Relaxed point defects in Co28Al (I-43m)

Each is one defect in a periodic cell, named by the atoms that it adds and removes. Nearby atoms may have rearranged, and its site needn't be the most stable one. Unless it was free, the lattice is the bulk crystal's, which may come from another functional.

W in place of one Co atom (Al2Co55W, net moment 98.2 μB), relaxed in r2SCAN:
58
Lattice="0 0 -8.5906 0 8.5906 0 8.5906 8.5906 -8.5906" pbc="T T T"
Co 7.79 9.36 -14.741
Co 8.236 11.671 -14.101
Co 6.726 13.667 -13.669
Co 7.37 7.37 -13.233
Co 7.379 9.798 -12.529
Co 5.087 10.454 -12.094
Co 6.726 12.103 -12.105
Co 5.507 8.235 -11.674
Co 8.235 14.098 -11.674
Co 5.881 5.881 -11.3
Co 7.806 7.806 -11.02
Co 3.512 5.076 -10.455
Co 5.076 12.103 -10.455
Co 6.997 10.184 -10.184
Co 3.948 7.37 -9.812
Co 4.653 9.798 -9.802
Co 7.37 12.539 -9.812
Co 6.161 7.806 -9.375
Co 2.44 9.36 -9.391
Co 7.806 14.752 -9.375
Co 3.08 3.08 -8.946
Co 5.507 5.507 -8.947
Al 8.563 8.563 -8.618
Co 3.082 5.506 -8.237
Co 5.506 11.672 -8.237
Co 0.776 6.192 -7.814
Co 2.44 7.79 -7.822
Co 6.192 9.367 -7.814
Co 7.79 11.031 -7.822
Co 1.21 4.002 -7.381
Co 4.653 7.379 -7.383
Co 4.002 9.801 -7.381
Co 7.379 13.243 -7.383
W 1.585 1.585 -7.006
Co 6.997 6.997 -6.997
Co 3.524 3.524 -6.726
Co 5.087 5.087 -6.727
Co 0.769 7.79 -6.15
Co 2.707 5.883 -5.884
Co 5.883 11.298 -5.884
Co 0.354 5.506 -5.509
Co 3.08 8.236 -5.51
Co 5.506 8.944 -5.509
Co 1.865 3.524 -5.066
Co 5.076 6.726 -5.078
Co 3.524 10.456 -5.066
Co 1.21 1.21 -4.589
Al 4.295 4.295 -4.296
Co 1.208 7.379 -3.938
Co 1.864 5.087 -3.504
Co 3.512 6.726 -3.514
Co 0.354 3.082 -3.085
Co 3.082 8.944 -3.085
Co 2.707 2.707 -2.708
Co 0.776 0.776 -2.398
Co 1.593 6.997 -1.594
Co 1.208 4.653 -1.211
Co 0.769 2.44 -0.8

W in place of one Al atom (AlCo56W, net moment 100.6 μB), relaxed in r2SCAN:
58
Lattice="0 0 -8.5906 0 8.5906 0 8.5906 8.5906 -8.5906" pbc="T T T"
Co 7.806 11.033 -16.39
Co 7.383 13.257 -15.967
Co 7.024 15.613 -15.61
Co 7.806 9.382 -14.74
Co 5.89 11.298 -14.475
Co 5.509 8.952 -14.093
Co 8.236 11.679 -14.093
Co 5.083 6.728 -13.667
Co 6.73 13.672 -13.667
Co 7.384 15.972 -13.254
Al 4.3 12.888 -12.884
Co 7.384 9.805 -12.515
Co 3.516 6.728 -12.1
Co 5.082 10.458 -12.102
Co 6.73 12.105 -12.101
Co 5.509 8.234 -11.675
Co 3.091 8.952 -11.675
Co 8.236 14.098 -11.675
Co 2.709 11.298 -11.294
Co 5.89 14.478 -11.294
Co 7.806 16.394 -11.029
Co 3.516 5.082 -10.454
Co 5.083 12.106 -10.454
Co 1.573 7.023 -10.159
Co 7.024 10.163 -10.159
Co 1.217 4.666 -9.801
Co 3.93 7.382 -9.8
Co 4.668 9.806 -9.801
Co 7.384 12.519 -9.801
Co 0.793 2.442 -9.378
Co 6.155 7.804 -9.378
Co 2.444 9.382 -9.378
Co 7.806 14.744 -9.378
Co 3.091 11.679 -8.948
Co 5.509 14.097 -8.948
W 0.005 8.593 -8.589
Co 3.091 5.508 -8.23
Co 5.51 11.68 -8.23
Co 0.793 6.153 -7.8
Co 2.444 7.804 -7.8
Co 6.155 9.382 -7.8
Co 1.216 3.929 -7.377
Co 4.668 7.381 -7.376
Co 3.931 9.805 -7.378
Co 1.573 10.162 -7.02
Co 3.516 12.104 -6.724
Co 5.082 13.671 -6.724
Co 0.793 7.804 -6.149
Co 2.709 5.888 -5.884
Co 0.363 5.507 -5.503
Co 3.091 8.234 -5.503
Co 1.869 3.514 -5.077
Co 3.516 10.458 -5.078
Co 1.217 9.805 -4.662
Co 1.217 7.381 -3.925
Co 1.869 5.081 -3.511
Co 0.363 3.089 -3.084
Co 0.793 9.382 -2.438
